Relaxed structures from a DFT study of Al on Si's site next to interstitial C in SiC (P63mc); 4H polytype, on the quasi-cubic site of Si

They can include metastable forms, forms that only their symmetry keeps from distorting, and reference structures, such as a clean host or a free molecule. Many lattices were held, and may come from another functional. Learned potentials proposed many of the starting structures, and made any amorphous part.

A supercell with the defect (1 Al, 81 C and 79 Si atoms, net moment 1 μB), relaxed in HSE06:
161
Lattice="-6.1558 10.6622 0 7.6948 -2.6655 -10.0772 -12.3116 -5.3311 0" pbc="T T T"
Si -6.129 -5.348 -10.076
Si -1.495 -2.57 -10.073
Si -0.056 5.239 -10.072
Si -2.986 -5.04 -10.012
Al -7.532 2.573 -10.038
Si 1.33 7.767 -10.011
C -6.146 -5.335 -8.195
C -3.063 -5.303 -8.17
C -7.689 -2.668 -8.191
C -4.614 -2.657 -8.186
C 1.539 -2.659 -8.189
C 4.612 -2.675 -8.189
C -1.534 -2.641 -8.182
C -9.236 -0.006 -8.191
C -6.159 0.005 -8.188
C -3.084 0.007 -8.186
C 0.003 0.009 -8.187
C 3.085 -0.001 -8.192
C -10.789 2.639 -8.171
C -4.622 2.67 -8.185
C -1.545 2.66 -8.184
C 1.54 2.663 -8.189
C -6.153 5.342 -8.188
C -3.082 5.329 -8.184
C -0.017 5.311 -8.18
C -7.704 2.674 -8.102
Si -4.613 -6.222 -7.576
Si -6.153 -3.553 -7.56
Si -0.001 -3.546 -7.558
Si -7.695 -0.888 -7.561
Si -4.623 -0.879 -7.555
Si -1.542 -0.873 -7.556
Si 1.541 -0.885 -7.563
Si 4.623 -0.895 -7.568
Si -3.086 1.78 -7.553
Si -0.002 1.781 -7.559
Si 3.082 1.777 -7.565
Si -4.622 4.445 -7.555
Si 1.537 4.44 -7.562
Si -3.086 7.105 -7.556
Si -3.074 -3.523 -7.534
Si -9.226 1.768 -7.547
Si -6.164 1.783 -7.537
Si -7.683 4.444 -7.545
Si -1.552 4.431 -7.547
Si -0.023 7.085 -7.536
C -7.683 -6.229 -5.68
C -9.231 -3.555 -5.671
C -6.157 -3.555 -5.666
C -3.083 -3.547 -5.653
C -10.773 -0.883 -5.67
C -7.696 -0.885 -5.665
C -4.622 -0.887 -5.659
C -1.548 -0.887 -5.666
C 1.54 -0.888 -5.669
C -12.319 1.768 -5.655
C -9.242 1.775 -5.654
C -3.08 1.777 -5.655
C -0.001 1.779 -5.665
C -10.766 4.438 -5.679
C -4.621 4.443 -5.658
C -1.545 4.437 -5.653
C -7.694 4.456 -5.652
C -6.161 7.112 -5.663
C -3.083 7.106 -5.661
C -6.15 1.776 -5.645
Si -0.008 -0.004 -5.062
Si 3.097 -0.01 -5.066
Si 1.541 2.676 -5.064
Si -6.148 -5.334 -5.049
Si -7.695 -2.66 -5.043
Si -4.623 -2.662 -5.035
Si -1.542 -2.664 -5.037
Si -9.234 0.006 -5.039
Si -6.157 0.003 -5.034
Si -3.083 0 -5.037
Si -10.774 2.664 -5.04
Si -7.696 2.672 -5.043
Si -4.616 2.668 -5.031
Si -1.539 2.663 -5.033
Si -9.233 5.333 -5.04
Si -6.157 5.336 -5.034
Si -3.082 5.33 -5.034
Si -0.001 5.326 -5.036
Si -4.623 7.997 -5.04
Si -1.541 7.992 -5.04
C -9.193 -5.354 -3.186
C -7.696 -2.654 -3.155
C -10.769 -2.65 -3.177
C -9.23 0.013 -3.153
C -0.012 -0.011 -3.175
C -13.847 2.659 -3.159
C -10.776 2.67 -3.152
C -7.694 2.674 -3.152
C -12.304 5.33 -3.164
C -9.238 5.329 -3.154
C -7.704 7.987 -3.152
C -4.626 7.991 -3.153
C -4.623 -2.667 -3.148
C -12.305 -0.002 -3.149
C -6.155 0.004 -3.146
C -3.079 -0.006 -3.148
C -4.612 2.667 -3.143
C -1.533 2.66 -3.137
C -6.154 5.331 -3.147
C -3.075 5.328 -3.145
Si -10.725 -4.468 -2.675
Si -7.675 -4.428 -2.524
Si -12.301 -1.775 -2.525
Si -9.221 -1.754 -2.516
Si -6.154 -1.77 -2.515
Si -3.082 -1.786 -2.519
Si -13.845 0.887 -2.521
Si -10.769 0.897 -2.521
Si -7.689 0.904 -2.521
Si -4.615 0.89 -2.52
Si -1.538 0.878 -2.525
Si -15.391 3.532 -2.521
Si -12.315 3.559 -2.523
Si -9.236 3.555 -2.521
Si -6.152 3.557 -2.519
Si -3.071 3.552 -2.515
Si -10.771 6.217 -2.52
Si -7.7 6.207 -2.521
Si -4.615 6.214 -2.516
Si -6.167 8.863 -2.514
C -11.036 -5.033 -0.798
C -10.392 -3.925 -0.799
C -15.398 3.438 -0.662
C -13.751 6.292 -0.662
C -12.293 -1.754 -0.622
C -6.136 -1.748 -0.622
C -9.146 -1.624 -0.617
C -13.839 0.874 -0.625
C -10.769 0.909 -0.622
C -7.661 0.942 -0.626
C -4.614 0.894 -0.625
C -1.556 0.859 -0.623
C -9.239 3.545 -0.624
C -3.052 3.539 -0.621
C -12.322 3.565 -0.625
C -6.14 3.555 -0.624
C -10.751 6.218 -0.623
C -7.714 6.16 -0.626
C -4.616 6.184 -0.622
C -6.24 8.729 -0.616
C -9.242 8.869 -0.622
Si -7.667 -2.632 -0.005
Si -12.311 0.023 0.001
Si -6.149 0.018 -0.002
Si -3.106 -0.017 -0.002
Si -13.856 2.643 -0.009
Si -10.785 2.678 -0.002
Si -7.681 2.691 -0.002
Si -4.604 2.665 -0.003
Si -12.294 5.35 -0.006
Si -9.243 5.306 0
Si -6.154 5.316 -0.003
Si -3.068 5.318 -0.004
Si -10.779 7.993 0
Si -4.623 7.953 -0.008
